Relaxed structures from a DFT study of the aqueous oxidation of the Si-Si bond of Si(OSiH3)(SiH3)2-SiH3 (a cluster model of silicon under its native oxide) by HO2⁻; 3 further explicit waters, multistep oxidation

They can include metastable forms and fragments. Learned potentials proposed many of the starting structures.

The reactants' complex (19 H, 6 O and 5 Si atoms, charge -1, singlet), relaxed in B3LYP-D4 in a continuum of water:
30
pbc="F F F"
Si -2.322 -0.359 -1.381
O -0.981 -0.699 -0.463
Si 0.516 -1.425 -0.701
Si 0.313 -3.174 -2.266
Si 1.239 -2.337 1.341
Si 2.05 0.165 -1.505
O -0.307 1.86 1.672
O -1.023 0.636 2.031
O -0.724 2.618 -0.824
O -1.753 3.759 2.751
O 2.126 1.657 2.601
H -1.927 0.274 -2.66
H -3.192 0.535 -0.59
H -3.028 -1.631 -1.672
H 1.671 -3.682 -2.594
H -0.333 -2.686 -3.514
H -0.5 -4.293 -1.722
H 0.124 -3.078 1.988
H 2.345 -3.289 1.053
H 1.739 -1.3 2.279
H 2.261 1.259 -0.524
H 1.584 0.75 -2.79
H 3.349 -0.523 -1.74
H -1.061 0.154 1.179
H -1.645 2.914 -0.861
H -0.598 2.293 0.12
H -1.202 3.024 2.33
H -2.442 3.956 2.1
H 1.185 1.707 2.231
H 2.535 0.916 2.132

The products' complex (19 H, 6 O and 5 Si atoms, charge -1, singlet), relaxed in B3LYP-D4 in a continuum of water:
30
pbc="F F F"
Si 0.509 0.933 3.006
O 1.11 1.07 1.484
Si 1.202 0.294 0.011
Si 3.361 -0.655 -0.097
Si 0.914 1.979 -1.616
Si -2.888 1.19 0.631
O 0.023 -2.073 -2.505
O 0.071 -0.845 -0.128
O -2.099 -0.304 -3.087
O -2.341 -0.05 -0.3
O 0.002 -2.802 1.686
H -0.748 0.146 3.01
H 1.499 0.26 3.884
H 0.239 2.293 3.53
H 4.432 0.371 0.056
H 3.557 -1.668 0.98
H 3.587 -1.339 -1.402
H -0.457 2.56 -1.569
H 1.882 3.099 -1.432
H 1.125 1.436 -2.987
H -3.525 0.694 1.88
H -1.784 2.11 1.01
H -3.903 1.939 -0.15
H 0.064 -1.673 -1.59
H -0.268 -2.987 -2.369
H -2.304 -0.117 -2.146
H -1.37 -0.382 -0.192
H -1.37 -0.959 -3.018
H -0.544 -2.455 2.407
H 0.023 -2.066 1.012

An intermediate (19 H, 6 O and 5 Si atoms, charge -1, singlet), relaxed in B3LYP-D4 in a continuum of water:
30
pbc="F F F"
Si -3.581 -1.702 0.385
O -2.009 -1.51 0.041
Si -0.621 -0.341 -0.066
Si 0.509 -1.945 -1.357
Si -0.438 -0.376 2.287
Si -1.915 1.277 -1.189
O 0.889 0.846 -0.02
O 1.219 1.324 -1.359
O 0.613 3.204 1.295
O 3.177 -0.19 1.006
O 3.88 0.565 -1.537
H -3.809 -3.047 0.984
H -4.428 -1.607 -0.838
H -4.087 -0.689 1.353
H 1.915 -1.641 -1.741
H 0.548 -3.246 -0.623
H -0.23 -2.221 -2.625
H -1.729 0.05 2.9
H 0.629 0.449 2.918
H -0.215 -1.782 2.735
H -3.324 1.251 -0.693
H -1.445 2.684 -1.054
H -2.006 0.99 -2.652
H 2.158 1.028 -1.474
H 0.697 2.336 0.823
H -0.007 3.713 0.752
H 3.491 0.375 1.728
H 2.314 0.208 0.722
H 3.966 -0.229 -2.087
H 3.838 0.228 -0.611

An intermediate (19 H, 6 O and 5 Si atoms, charge -1, singlet), relaxed in B3LYP-D4 in a continuum of water:
30
pbc="F F F"
Si 0.373 0.496 2.951
O 0.946 0.05 1.47
Si 0.966 -1.289 0.435
Si 2.904 -2.527 0.922
Si -0.897 -2.65 0.915
Si 0.851 -0.683 -1.826
O 1.39 1.878 -0.616
O 0.346 1.154 -1.325
O -1.892 1.441 0.141
O -0.802 2.872 -3.127
O -3.28 2.904 -1.706
H 0.235 1.97 2.964
H 1.323 0.074 4.01
H -0.942 -0.147 3.195
H 2.992 -2.83 2.378
H 2.907 -3.82 0.187
H 4.137 -1.781 0.544
H -2.162 -1.875 0.766
H -0.874 -3.214 2.294
H -0.935 -3.787 -0.043
H 1.116 -2.169 -2.224
H -0.477 -0.6 -2.517
H 2.075 -0.138 -2.485
H 1.352 1.461 0.271
H -1.051 1.294 -0.375
H -2.236 0.554 0.322
H -0.333 2.258 -2.51
H -1.69 2.965 -2.723
H -3.49 3.76 -1.304
H -2.852 2.379 -0.983
